Relaxed point defects in InBiO4 (P2/c)

Each is one defect in a periodic cell, named by the atoms that it adds and removes. Nearby atoms may have rearranged, and its site needn't be the most stable one. Unless it was free, the lattice is the bulk crystal's, which may come from another functional.

In in place of one O atom (Bi12In13O47, charge +1), loosely relaxed in r2SCAN:
72
Lattice="5.0706 -5.8766 -5.4231 5.0706 5.8766 -5.4231 4.698 0 10.7573" pbc="T T T"
O 8.665 -2.232 -7.67
O 9.036 0.708 -7.675
In 7.303 1.738 -6.885
Bi 10.065 -1.043 -6.805
O 6.43 3.417 -5.897
O 11.105 0.676 -5.778
O 6.251 -2.514 -5.723
O 6.357 0.335 -5.723
O 8.779 2.272 -5.159
O 8.972 -0.676 -4.958
Bi 5.256 -4.777 -4.323
Bi 5.117 1.083 -4.168
In 7.544 3.984 -4.155
In 7.464 -1.895 -4.095
Bi 9.917 0.982 -3.905
O 6.365 2.408 -3.194
O 6.155 -0.536 -3.125
O 11.184 -0.47 -3.072
O 6.217 5.293 -3.045
O 6.817 -3.47 -2.749
O 8.786 3.479 -2.471
O 8.663 0.546 -2.355
O 3.876 0.756 -2.438
O 3.78 -2.201 -2.265
In 5.126 -3.578 -1.418
Bi 9.865 -1.28 -1.365
Bi 4.97 -0.656 -1.387
In 2.519 2.004 -1.372
In 7.546 2.068 -1.417
In 7.839 -4.503 -1.149
O 1.36 0.412 -0.589
O 11.402 -2.36 -0.452
O 6.251 -2.058 -0.504
O 10.959 0.478 -0.501
O 6.354 3.621 -0.457
O 6.123 0.813 -0.436
O 13.866 -0.573 0.211
O 8.744 -3.402 0.309
O 8.733 -0.55 0.418
O 3.872 -0.49 0.381
O 8.55 2.422 0.416
O 3.607 2.383 0.473
In 12.429 -1.809 1.231
Bi 9.852 1.029 1.226
In 7.408 -1.903 1.298
Bi 5.016 1.13 1.327
In 7.425 4.1 1.314
O 11.139 2.394 2.125
O 6.259 -3.522 2.153
O 11.182 -3.424 2.211
O 6.19 -0.452 2.272
O 11.073 -0.492 2.318
O 6.077 2.539 2.35
O 8.784 -5.322 2.927
O 3.827 0.399 2.887
O 8.55 3.529 2.999
O 8.492 -2.397 3.056
O 8.834 0.658 3.096
In 7.302 -4.109 3.936
Bi 4.99 -1.086 3.929
Bi 9.793 -1.107 3.947
Bi 9.893 4.785 3.879
In 7.399 1.948 3.989
O 6.152 -2.425 4.875
O 5.986 0.604 4.9
O 3.632 -0.393 5.548
O 8.337 -3.597 5.686
O 8.663 -0.562 5.687
O 8.521 2.382 5.755
In 7.344 -1.974 6.601
Bi 4.943 1.074 6.699
O 5.954 -0.639 7.522

In in place of one O atom (Bi12In13O47, charge +3), loosely relaxed in r2SCAN:
72
Lattice="5.0706 -5.8766 -5.4231 5.0706 5.8766 -5.4231 4.698 0 10.7573" pbc="T T T"
O 8.998 0.67 -7.685
Bi 10.133 -1.064 -6.902
In 7.254 1.728 -6.886
O 11.229 0.713 -5.887
O 6.417 3.429 -5.899
O 6.293 -2.443 -5.665
O 6.275 0.371 -5.719
O 9.037 -0.604 -5.096
O 8.75 2.229 -5.131
Bi 5.225 -4.721 -4.328
Bi 5.022 1.081 -4.16
In 7.54 3.942 -4.154
In 7.621 -1.752 -4.085
Bi 9.962 0.945 -3.952
O 6.079 -0.606 -3.18
O 6.36 2.329 -3.208
O 11.098 -0.608 -3.075
O 6.213 5.279 -3.143
O 8.751 3.395 -2.464
O 8.667 0.394 -2.403
O 3.829 0.716 -2.423
O 8.575 -2.513 -2.3
O 3.788 -2.252 -2.283
O 3.627 3.612 -2.269
In 5.028 -3.66 -1.371
Bi 9.885 -1.138 -1.361
Bi 4.964 -0.7 -1.407
In 2.505 2.022 -1.357
In 7.51 1.973 -1.422
In 8.012 -4.278 -1.11
O 6.293 -2.188 -0.655
O 1.257 0.474 -0.601
O 11.27 -2.35 -0.5
O 10.966 0.533 -0.489
O 6.337 3.578 -0.478
O 6.093 0.746 -0.412
O 8.679 -0.562 0.299
O 13.808 -0.514 0.261
O 8.599 2.397 0.346
O 3.857 -0.552 0.353
O 8.743 -3.393 0.53
O 3.447 2.294 0.549
In 12.38 -1.815 1.234
In 7.364 -1.895 1.298
Bi 9.83 1.017 1.252
Bi 4.938 1.096 1.349
In 7.448 4.015 1.294
O 6.253 -3.574 2.147
O 11.13 2.373 2.112
O 11.198 -3.444 2.207
O 6.2 2.416 2.242
O 6.064 -0.53 2.267
O 11.021 -0.513 2.312
O 3.661 0.37 2.882
O 8.705 -5.369 2.951
O 8.744 0.579 3.036
O 8.531 3.486 3.028
O 8.482 -2.382 3.051
Bi 9.825 4.779 3.936
In 7.319 -4.044 3.952
Bi 4.875 -1.107 3.964
Bi 9.763 -1.116 3.988
In 7.346 1.89 3.979
O 6.155 -2.373 4.857
O 5.813 0.68 4.855
O 3.6 -0.419 5.604
O 8.358 -3.539 5.674
O 8.547 -0.498 5.656
O 8.467 2.424 5.715
In 7.304 -1.965 6.615
Bi 4.923 1.025 6.773
O 5.924 -0.666 7.585

In in place of one O atom (Bi12In13O47, charge +5), loosely relaxed in r2SCAN:
72
Lattice="5.0706 -5.8766 -5.4231 5.0706 5.8766 -5.4231 4.698 0 10.7573" pbc="T T T"
Bi 9.884 0.511 -9.598
O 9.019 0.589 -7.735
In 7.629 1.968 -6.829
Bi 10.139 -1.07 -6.749
O 11.31 0.51 -5.784
O 6.205 0.67 -5.823
O 6.413 3.491 -5.829
O 6.453 -2.272 -5.557
O 8.883 -0.314 -5.212
O 8.963 2.567 -5.187
Bi 10.091 1.138 -4.122
In 7.582 3.912 -4.086
Bi 5.065 1.084 -4.031
In 5.133 -2.371 -3.918
In 7.976 -1.56 -3.909
O 6.153 -0.577 -3.153
O 11.091 -0.581 -3.176
O 6.422 2.327 -3.16
O 6.224 5.283 -3.08
O 3.537 -2.146 -2.45
O 8.802 0.469 -2.51
O 8.634 3.472 -2.309
O 8.689 -2.348 -2.165
O 3.995 0.67 -2.212
O 3.649 3.569 -2.184
O 5.963 -2.86 -1.952
Bi 10.069 -1.034 -1.364
In 7.49 1.805 -1.392
In 7.609 -4.009 -1.276
Bi 4.903 -1.026 -1.268
In 2.524 1.901 -1.205
O 11.178 -2.49 -0.442
O 1.041 0.511 -0.357
O 11.104 0.588 -0.423
O 6.197 3.372 -0.4
O 6.222 0.333 -0.307
O 13.556 -0.897 0.161
O 8.805 -0.536 0.297
O 8.555 2.342 0.347
O 3.717 -0.472 0.364
O 8.542 -3.418 0.496
O 3.485 2.353 0.653
Bi 9.877 1.09 1.278
In 7.391 3.955 1.292
In 12.247 -2.107 1.351
Bi 4.941 1.046 1.359
In 7.62 -1.714 1.566
O 6.321 -3.411 2.165
O 11.074 -0.515 2.24
O 11.105 2.459 2.214
O 5.998 -0.588 2.311
O 6.212 2.349 2.265
O 11.066 -3.5 2.424
O 8.648 0.44 2.948
O 8.639 -5.401 3.027
O 8.506 3.389 3.029
O 3.742 0.559 3.069
O 8.628 -2.366 3.275
Bi 9.807 4.689 3.885
In 7.364 -3.986 3.97
Bi 4.804 -1.059 4.026
Bi 9.956 -0.955 3.964
In 7.31 1.806 3.999
O 6.098 -2.453 4.852
O 6.031 0.433 5.115
O 8.753 -0.754 5.809
O 3.715 -0.579 5.798
O 8.328 2.182 5.833
O 8.486 -3.684 5.915
In 6.936 -1.716 6.556
Bi 4.763 1.079 6.78
O 5.965 -0.415 7.789

In in place of one O atom (Bi12In13O47, charge -1), relaxed in r2SCAN:
72
Lattice="5.0706 -5.8766 -5.4231 5.0706 5.8766 -5.4231 4.698 0 10.7573" pbc="T T T"
O 9.017 0.665 -7.645
In 7.324 1.842 -6.934
Bi 10.091 -1.023 -6.826
O 6.432 3.464 -5.877
O 6.283 -2.488 -5.795
O 6.3 0.437 -5.83
O 11.127 0.678 -5.813
O 8.816 2.335 -5.159
O 8.963 -0.632 -4.996
Bi 5.24 -4.754 -4.349
In 7.457 -1.858 -4.151
Bi 5.13 1.07 -4.15
In 7.542 4.02 -4.129
Bi 9.925 0.992 -3.95
O 6.232 -0.472 -3.207
O 6.404 2.411 -3.217
O 11.169 -0.488 -3.1
O 6.228 5.299 -3.046
O 6.812 -3.4 -2.825
O 3.593 -2.452 -2.359
O 3.914 0.744 -2.45
O 8.734 3.538 -2.412
O 8.717 0.588 -2.347
O 3.648 3.626 -2.267
In 5.118 -3.563 -1.489
Bi 9.865 -1.277 -1.391
Bi 5.001 -0.746 -1.352
In 2.589 1.975 -1.37
In 7.504 2.046 -1.416
In 7.811 -4.187 -1.058
O 1.317 0.444 -0.64
O 11.446 -2.318 -0.49
O 10.933 0.447 -0.5
O 6.554 -2.408 -0.438
O 6.121 0.813 -0.367
O 6.33 3.616 -0.447
O 13.846 -0.587 0.228
O 8.914 -3.38 0.448
O 8.664 -0.541 0.372
O 8.549 2.436 0.388
O 3.787 -0.393 0.487
O 3.633 2.457 0.454
In 12.429 -1.844 1.243
Bi 9.79 0.995 1.205
Bi 4.969 1.138 1.349
In 7.427 4.084 1.312
In 7.421 -1.902 1.375
O 11.052 2.341 2.07
O 6.251 -3.55 2.187
O 11.254 -3.474 2.212
O 11.005 -0.556 2.26
O 6.1 -0.494 2.283
O 6.098 2.53 2.347
O 8.765 -5.351 2.942
O 8.731 0.59 3.043
O 8.561 3.499 2.992
O 8.504 -2.414 3.091
O 3.871 0.61 3.078
In 7.261 -4.136 3.931
Bi 9.791 -1.09 3.945
Bi 9.86 4.776 3.907
Bi 4.926 -1.028 3.982
In 7.39 1.939 3.999
O 6.121 -2.405 4.841
O 6.068 0.554 4.972
O 8.288 -3.638 5.632
O 3.639 -0.379 5.628
O 8.689 -0.603 5.699
O 8.563 2.38 5.724
In 7.316 -2.02 6.56
Bi 4.988 1.02 6.749
O 5.951 -0.698 7.554

In in place of one O atom (Bi12In13O47, charge +4, atomic moments summing to 0.9 μB), loosely relaxed in r2SCAN:
72
Lattice="5.0706 -5.8766 -5.4231 5.0706 5.8766 -5.4231 4.698 0 10.7573" pbc="T T T"
O 8.681 -2.232 -7.679
O 9.025 0.707 -7.739
Bi 10.138 -1.059 -6.901
In 7.236 1.704 -6.901
O 11.223 0.716 -5.916
O 6.413 3.412 -5.903
O 6.287 0.361 -5.706
O 6.291 -2.454 -5.647
O 9.032 -0.586 -5.121
O 8.729 2.216 -5.133
Bi 5.106 -4.868 -4.354
Bi 5.028 1.099 -4.16
In 7.563 3.945 -4.178
In 7.62 -1.736 -4.094
Bi 9.964 0.939 -3.955
O 6.103 -0.562 -3.178
O 6.347 2.38 -3.204
O 6.212 5.337 -3.182
O 11.102 -0.607 -3.078
O 8.75 3.416 -2.466
O 8.672 0.399 -2.407
O 3.84 0.743 -2.415
O 8.572 -2.5 -2.31
O 3.814 -2.226 -2.293
Bi 9.886 -1.137 -1.364
Bi 4.988 -0.673 -1.411
In 7.515 1.975 -1.435
In 5.014 -3.628 -1.342
In 2.503 2.013 -1.326
In 8.007 -4.25 -1.116
O 6.308 -2.177 -0.655
O 1.251 0.436 -0.566
O 11.253 -2.374 -0.509
O 10.976 0.531 -0.483
O 6.357 3.596 -0.503
O 6.113 0.755 -0.393
O 13.736 -0.581 0.213
O 8.69 -0.561 0.301
O 3.868 -0.546 0.347
O 8.608 2.408 0.329
O 8.744 -3.391 0.536
O 3.461 2.306 0.553
In 12.325 -1.866 1.245
In 7.37 -1.881 1.306
Bi 9.826 1.025 1.25
In 7.441 4.009 1.289
Bi 4.936 1.092 1.361
O 6.249 -3.569 2.128
O 11.147 2.379 2.099
O 11.174 -3.454 2.25
O 6.201 2.417 2.24
O 6.074 -0.525 2.288
O 11.033 -0.5 2.328
O 3.674 0.376 2.905
O 8.706 -5.384 2.971
O 8.756 0.574 3.04
O 8.536 3.448 3.002
O 8.471 -2.389 3.072
In 7.3 -4.057 3.932
Bi 9.823 4.734 3.905
Bi 4.886 -1.108 3.982
Bi 9.77 -1.123 3.997
In 7.34 1.868 3.974
O 6.16 -2.404 4.881
O 5.846 0.646 4.892
O 3.605 -0.422 5.617
O 8.388 -3.524 5.673
O 8.558 -0.497 5.659
O 8.456 2.421 5.712
In 7.311 -1.934 6.632
Bi 4.909 1.023 6.781
O 5.937 -0.649 7.606

In in place of one Bi atom (Bi11In13O48, charge -2), relaxed in r2SCAN:
72
Lattice="5.0706 -5.8766 -5.4231 5.0706 5.8766 -5.4231 4.698 0 10.7573" pbc="T T T"
O 8.902 0.541 -7.735
Bi 10.039 -0.996 -6.837
In 7.601 1.886 -6.781
O 6.43 -2.328 -5.894
O 6.395 3.493 -5.872
O 6.211 0.561 -5.801
O 11.168 0.578 -5.797
O 8.895 -0.61 -5.025
O 8.675 2.341 -4.981
In 5.041 -4.807 -4.077
In 7.504 -1.959 -4.076
Bi 5.039 1.029 -4.077
Bi 9.984 1.024 -4.088
In 7.466 3.997 -4.099
O 6.332 2.34 -3.171
O 6.349 -3.475 -3.147
O 6.169 -0.555 -3.11
O 11.115 -0.567 -3.114
O 6.182 5.309 -3.067
O 3.868 0.561 -2.353
O 3.653 -2.33 -2.262
O 8.651 -2.331 -2.295
O 8.817 0.589 -2.346
O 3.688 3.491 -2.283
O 8.627 3.528 -2.343
In 7.408 -3.968 -1.437
Bi 4.985 -1.041 -1.394
Bi 9.935 -1.025 -1.39
In 2.481 1.887 -1.373
In 7.443 1.943 -1.397
O 11.222 -2.349 -0.478
O 6.261 3.544 -0.463
O 6.26 -2.345 -0.448
O 1.176 0.543 -0.421
O 6.1 0.574 -0.431
O 11.024 0.581 -0.433
O 8.554 -3.547 0.346
O 8.739 -0.576 0.336
O 13.677 -0.574 0.252
O 3.828 -0.592 0.352
O 3.629 2.324 0.394
O 8.557 2.342 0.387
In 7.39 -1.94 1.3
In 12.383 -1.881 1.278
Bi 4.926 1.023 1.302
Bi 9.854 1.022 1.301
In 7.39 3.978 1.302
O 11.173 -3.536 2.161
O 6.222 2.342 2.217
O 11.149 2.325 2.211
O 6.224 -3.545 2.255
O 6.042 -0.575 2.267
O 10.952 -0.592 2.251
O 8.678 -5.3 2.976
O 8.519 -2.345 3.048
O 3.757 0.582 3.036
O 8.678 0.574 3.034
O 8.517 3.544 3.066
In 7.37 -3.967 4.037
Bi 4.844 -1.026 3.992
Bi 9.793 -1.042 3.996
In 7.334 1.942 4
Bi 9.811 4.88 4.015
O 6.127 -2.332 4.897
O 5.963 0.588 4.95
O 8.429 -3.477 5.747
O 3.665 -0.569 5.718
O 8.613 -0.559 5.714
O 8.444 2.338 5.774
In 7.275 -1.962 6.678
Bi 4.795 1.023 6.691
O 5.884 -0.612 7.625

In in place of one Bi atom (Bi11In13O48, charge -1, atomic moments summing to 0.8 μB), relaxed in r2SCAN:
72
Lattice="5.0706 -5.8766 -5.4231 5.0706 5.8766 -5.4231 4.698 0 10.7573" pbc="T T T"
O 8.905 0.527 -7.746
Bi 10.041 -1.004 -6.829
In 7.611 1.882 -6.788
O 6.386 -2.35 -5.865
O 6.408 3.496 -5.889
O 6.219 0.56 -5.801
O 11.168 0.581 -5.807
O 8.897 -0.596 -5.036
O 8.681 2.343 -4.993
In 5.039 -4.881 -4.078
In 7.518 -1.919 -4.084
Bi 5.04 1.026 -4.078
Bi 9.985 1.029 -4.093
In 7.48 3.984 -4.106
O 6.345 -3.497 -3.156
O 6.329 2.342 -3.171
O 6.16 -0.568 -3.107
O 11.117 -0.559 -3.115
O 6.198 5.302 -3.064
O 3.861 0.56 -2.354
O 8.814 0.583 -2.355
O 3.697 -2.351 -2.292
O 8.64 -2.334 -2.302
O 3.674 3.495 -2.266
O 8.63 3.53 -2.339
In 7.439 -3.971 -1.406
Bi 4.977 -1.024 -1.379
Bi 9.932 -1.028 -1.397
In 2.471 1.882 -1.365
In 7.448 1.942 -1.397
O 6.268 -2.342 -0.469
O 11.218 -2.348 -0.482
O 6.248 3.533 -0.456
O 1.174 0.528 -0.409
O 6.096 0.583 -0.424
O 11.025 0.584 -0.437
O 13.656 -0.58 0.246
O 8.739 -0.569 0.328
O 8.563 -3.529 0.365
O 3.826 -0.583 0.36
O 3.592 2.318 0.421
O 8.562 2.354 0.381
In 7.39 -1.926 1.301
In 12.369 -1.894 1.284
Bi 4.929 1.031 1.312
Bi 9.852 1.032 1.29
In 7.39 3.982 1.301
O 6.216 -3.527 2.238
O 11.168 -3.534 2.173
O 10.955 -0.583 2.243
O 11.187 2.318 2.183
O 6.219 2.353 2.221
O 6.043 -0.569 2.275
O 8.679 -5.297 2.987
O 3.755 0.585 3.039
O 8.683 0.583 3.026
O 8.512 -2.342 3.07
O 8.529 3.533 3.059
In 7.339 -3.97 4.008
Bi 4.847 -1.028 3.999
Bi 9.802 -1.024 3.981
In 7.331 1.941 3.999
Bi 9.808 4.872 4.008
O 6.139 -2.334 4.904
O 5.966 0.582 4.958
O 3.663 -0.56 5.717
O 8.621 -0.571 5.711
O 8.431 -3.499 5.759
O 8.448 2.34 5.774
In 7.261 -1.921 6.687
Bi 4.794 1.029 6.696
O 5.882 -0.597 7.638

Bi in place of one In atom (Bi25In23O96, charge +2), relaxed in r2SCAN:
144
Lattice="-5.1947 0 10.8166 -4.8222 11.7532 -5.3638 -4.8222 -11.7532 -5.3638" pbc="T T T"
O -8.392 -3.499 -8.472
O -8.351 2.338 -8.486
O -8.564 -0.544 -8.406
In -7.29 -3.944 -6.707
Bi -9.751 -1.042 -6.678
In -7.255 1.857 -6.663
O -8.454 -2.345 -5.765
O -8.414 3.511 -5.795
O -8.622 -5.307 -5.716
O -8.632 0.56 -5.715
O -5.96 -6.448 -4.967
O -10.919 -0.559 -4.954
O -5.973 -0.561 -4.987
O -5.959 5.31 -4.998
O -6.133 -9.395 -4.926
O -6.156 -3.511 -4.945
O -6.123 2.354 -4.941
O -6.154 8.222 -4.923
Bi -4.894 -10.762 -4.03
In -7.341 -7.794 -3.994
Bi -9.799 -4.843 -3.986
Bi -4.865 -4.816 -4.04
In -7.332 -1.902 -3.998
Bi -9.799 1.039 -3.985
Bi -4.839 1.027 -4.014
In -7.303 3.954 -4.011
Bi -4.858 6.924 -3.999
O -3.714 -6.5 -3.077
O -3.548 -3.56 -3.107
O -8.494 -3.532 -3.08
O -8.503 2.358 -3.079
O -3.552 2.354 -3.107
O -3.739 5.315 -3.051
O -8.68 -6.443 -3.013
O -8.68 -0.559 -3.016
O -3.737 -0.582 -3.047
O -8.676 5.295 -3.038
O -6.031 -11.173 -2.282
O -5.985 -5.331 -2.297
O -10.967 0.559 -2.256
O -6.024 0.566 -2.293
O -6.038 6.443 -2.282
O -6.192 -8.242 -2.236
O -6.199 -2.365 -2.242
O -11.145 -2.345 -2.206
O -11.184 3.51 -2.177
O -6.206 3.529 -2.231
O -6.222 9.401 -2.228
In -7.404 -9.841 -1.294
Bi -4.932 -6.939 -1.28
In -7.38 -3.973 -1.316
In -2.443 -3.969 -1.321
Bi -9.849 -1.043 -1.292
Bi -4.918 -1.041 -1.317
In -12.343 1.856 -1.309
In -7.373 1.912 -1.312
In -2.451 1.905 -1.332
Bi -9.845 4.814 -1.327
Bi -4.912 4.842 -1.316
In -7.398 7.781 -1.291
O -8.571 -8.224 -0.376
O -3.804 -5.335 -0.362
O -8.555 -2.352 -0.379
O -3.628 -2.366 -0.41
O -8.584 3.512 -0.371
O -3.613 3.526 -0.409
O -8.579 9.388 -0.365
O -8.74 -5.31 -0.325
O -13.706 0.575 -0.287
O -8.746 0.58 -0.325
O -3.801 0.562 -0.35
O -8.793 6.423 -0.31
O -6.101 -6.459 0.431
O -6.093 -0.575 0.409
O -1.16 -0.595 0.366
O -11.036 -0.544 0.436
O -6.096 5.309 0.407
O -6.273 -9.396 0.471
O -11.209 -3.499 0.502
O -6.27 -3.544 0.459
O -11.246 2.341 0.513
O -6.275 2.343 0.467
O -11.063 5.254 0.47
O -6.284 8.221 0.473
In -7.473 -7.8 1.403
Bi -9.92 -4.83 1.392
Bi -4.978 -4.847 1.378
In -12.398 -1.892 1.423
In -7.434 -1.926 1.393
In -2.523 -1.926 1.365
Bi -9.883 0.992 1.423
Bi -4.977 1.028 1.379
Bi -12.397 3.914 1.422
In -7.436 3.959 1.388
Bi -9.911 6.939 1.433
In -7.446 9.851 1.391
O -8.655 -9.399 2.334
O -8.625 -3.532 2.316
O -3.686 -3.544 2.298
O -3.862 -0.574 2.35
O -3.681 2.344 2.29
O -8.645 2.358 2.32
O -8.622 8.243 2.339
O -8.818 -6.444 2.391
O -8.795 -0.594 2.391
O -8.816 5.307 2.361
O -8.805 11.192 2.379
O -11.108 -5.272 3.131
O -6.152 -5.336 3.118
O -11.087 0.576 3.132
O -6.155 0.562 3.107
O -11.121 6.42 3.125
O -6.155 6.446 3.108
O -6.327 -2.366 3.167
O -11.288 -2.333 3.194
O -11.281 3.533 3.174
O -6.342 3.526 3.167
Bi -10.026 -6.862 4.088
In -7.511 -3.969 4.077
Bi -9.982 -1.048 4.119
Bi -5.039 -1.041 4.075
In -7.504 1.905 4.089
Bi -5.043 4.842 4.073
Bi -9.945 4.892 4.12
In -7.486 7.809 4.099
Bi -9.99 10.704 4.09
O -8.691 -8.222 5.034
O -8.696 -2.378 5.027
O -8.697 3.53 5.001
O -8.683 9.419 5.015
O -8.851 -5.334 5.084
O -8.867 0.563 5.067
O -3.933 0.566 5.05
O -8.864 6.482 5.079
O -6.219 -0.582 5.805
O -6.216 5.314 5.809
O -6.408 -3.56 5.864
O -6.404 2.354 5.865
In -7.576 -1.919 6.787
Bi -5.117 1.027 6.772
In -7.576 3.969 6.787
O -6.454 -2.377 8.546
O -6.283 0.563 8.507
O -6.453 3.529 8.571
